Relaxed structures: CdSr2RhO5

In CdSr2RhO5, every Rh atom was replaced by Mn, Mo, Ir or Pt. Each began in the structure of CdSr2RhO5, and the atoms and the lattice relaxed within its symmetry.

CdSr2RhO5 (Immm), relaxed in vdW-DF2 (VASP):
{"group": "Immm", "cell": {"a": 3.841, "b": 6.149, "c": 11.853}, "sites": [["Cd", "2a", 0, 0, 0], ["O", "2d", 0, 0.5, 0], ["O", "8l", 0, 0.2414, 0.3757], ["Rh", "2c", 0, 0, 0.5], ["Sr", "4j", 0, 0.5, 0.2164]]}

CdSr2RhO5 (Immm), relaxed in LDA (SIESTA):
{"group": "Immm", "cell": {"a": 3.687, "b": 5.805, "c": 11.427}, "sites": [["Cd", "2a", 0, 0, 0], ["O", "2d", 0, 0.5, 0], ["O", "8l", 0, 0.2476, 0.3789], ["Rh", "2c", 0, 0, 0.5], ["Sr", "4j", 0, 0.5, 0.215]]}

CdSr2MnO5 (Immm), spin-polarized, not the ground state, unstable to distortion according to a learned potential, relaxed in PBEsol (VASP):
{"group": "Immm", "cell": {"a": 3.671, "b": 5.692, "c": 11.449}, "sites": [["Cd", "2a", 0, 0, 0], ["Mn", "2c", 0, 0, 0.5], ["O", "2d", 0, 0.5, 0], ["O", "8l", 0, 0.2402, 0.3819], ["Sr", "4j", 0, 0.5, 0.2126]]}

CdSr2MnO5 (Immm), spin-polarized, not the ground state, unstable to distortion according to a learned potential, relaxed in vdW-DF2 (VASP):
{"group": "Immm", "cell": {"a": 3.793, "b": 5.923, "c": 11.74}, "sites": [["Cd", "2a", 0, 0, 0], ["Mn", "2c", 0, 0, 0.5], ["O", "2d", 0, 0.5, 0], ["O", "8l", 0, 0.2367, 0.3803], ["Sr", "4j", 0, 0.5, 0.2139]]}

CdSr2MnO5 (Immm), spin-polarized, not the ground state, unstable to distortion according to a learned potential, relaxed in LDA (SIESTA):
{"group": "Immm", "cell": {"a": 3.625, "b": 5.608, "c": 11.365}, "sites": [["Cd", "2a", 0, 0, 0], ["Mn", "2c", 0, 0, 0.5], ["O", "2d", 0, 0.5, 0], ["O", "8l", 0, 0.2421, 0.3826], ["Sr", "4j", 0, 0.5, 0.2127]]}

CdSr2MoO5 (Immm), unstable to distortion according to a learned potential, relaxed in PBEsol (VASP):
{"group": "Immm", "cell": {"a": 3.967, "b": 6.68, "c": 10.668}, "sites": [["Cd", "2a", 0, 0, 0], ["Mo", "2c", 0, 0, 0.5], ["O", "2d", 0, 0.5, 0], ["O", "8l", 0, 0.1938, 0.3692], ["Sr", "4j", 0, 0.5, 0.2389]]}

CdSr2MoO5 (Immm), unstable to distortion according to a learned potential, relaxed in vdW-DF2 (VASP):
{"group": "Immm", "cell": {"a": 4.105, "b": 6.907, "c": 10.89}, "sites": [["Cd", "2a", 0, 0, 0], ["Mo", "2c", 0, 0, 0.5], ["O", "2d", 0, 0.5, 0], ["O", "8l", 0, 0.1909, 0.3686], ["Sr", "4j", 0, 0.5, 0.2408]]}

CdSr2MoO5 (Immm), unstable to distortion according to a learned potential, relaxed in LDA (SIESTA):
{"group": "Immm", "cell": {"a": 3.918, "b": 6.547, "c": 10.658}, "sites": [["Cd", "2a", 0, 0, 0], ["Mo", "2c", 0, 0, 0.5], ["O", "2d", 0, 0.5, 0], ["O", "8l", 0, 0.1974, 0.3692], ["Sr", "4j", 0, 0.5, 0.2385]]}

CdSr2IrO5 (Immm), unstable to distortion according to a learned potential, relaxed in PBEsol (VASP):
{"group": "Immm", "cell": {"a": 3.763, "b": 6.019, "c": 11.427}, "sites": [["Cd", "2a", 0, 0, 0], ["Ir", "2c", 0, 0, 0.5], ["O", "2d", 0, 0.5, 0], ["O", "8l", 0, 0.2409, 0.3774], ["Sr", "4j", 0, 0.5, 0.2186]]}

CdSr2IrO5 (Immm), unstable to distortion according to a learned potential, relaxed in vdW-DF2 (VASP):
{"group": "Immm", "cell": {"a": 3.909, "b": 6.268, "c": 11.741}, "sites": [["Cd", "2a", 0, 0, 0], ["Ir", "2c", 0, 0, 0.5], ["O", "2d", 0, 0.5, 0], ["O", "8l", 0, 0.2337, 0.3744], ["Sr", "4j", 0, 0.5, 0.2205]]}

CdSr2IrO5 (Immm), unstable to distortion according to a learned potential, relaxed in LDA (SIESTA):
{"group": "Immm", "cell": {"a": 3.723, "b": 5.903, "c": 11.367}, "sites": [["Cd", "2a", 0, 0, 0], ["Ir", "2c", 0, 0, 0.5], ["O", "2d", 0, 0.5, 0], ["O", "8l", 0, 0.2428, 0.3783], ["Sr", "4j", 0, 0.5, 0.2184]]}

CdSr2PtO5 (Immm), unstable to distortion according to a learned potential, relaxed in PBEsol (VASP):
{"group": "Immm", "cell": {"a": 3.867, "b": 5.875, "c": 11.432}, "sites": [["Cd", "2a", 0, 0, 0], ["O", "2d", 0, 0.5, 0], ["O", "8l", 0, 0.2435, 0.3772], ["Pt", "2c", 0, 0, 0.5], ["Sr", "4j", 0, 0.5, 0.2141]]}

CdSr2PtO5 (Immm), unstable to distortion according to a learned potential, relaxed in vdW-DF2 (VASP):
{"group": "Immm", "cell": {"a": 4.017, "b": 6.112, "c": 11.774}, "sites": [["Cd", "2a", 0, 0, 0], ["O", "2d", 0, 0.5, 0], ["O", "8l", 0, 0.2389, 0.3741], ["Pt", "2c", 0, 0, 0.5], ["Sr", "4j", 0, 0.5, 0.215]]}

CdSr2PtO5 (Immm), unstable to distortion according to a learned potential, relaxed in LDA (SIESTA):
{"group": "Immm", "cell": {"a": 3.827, "b": 5.77, "c": 11.387}, "sites": [["Cd", "2a", 0, 0, 0], ["O", "2d", 0, 0.5, 0], ["O", "8l", 0, 0.2459, 0.3777], ["Pt", "2c", 0, 0, 0.5], ["Sr", "4j", 0, 0.5, 0.214]]}
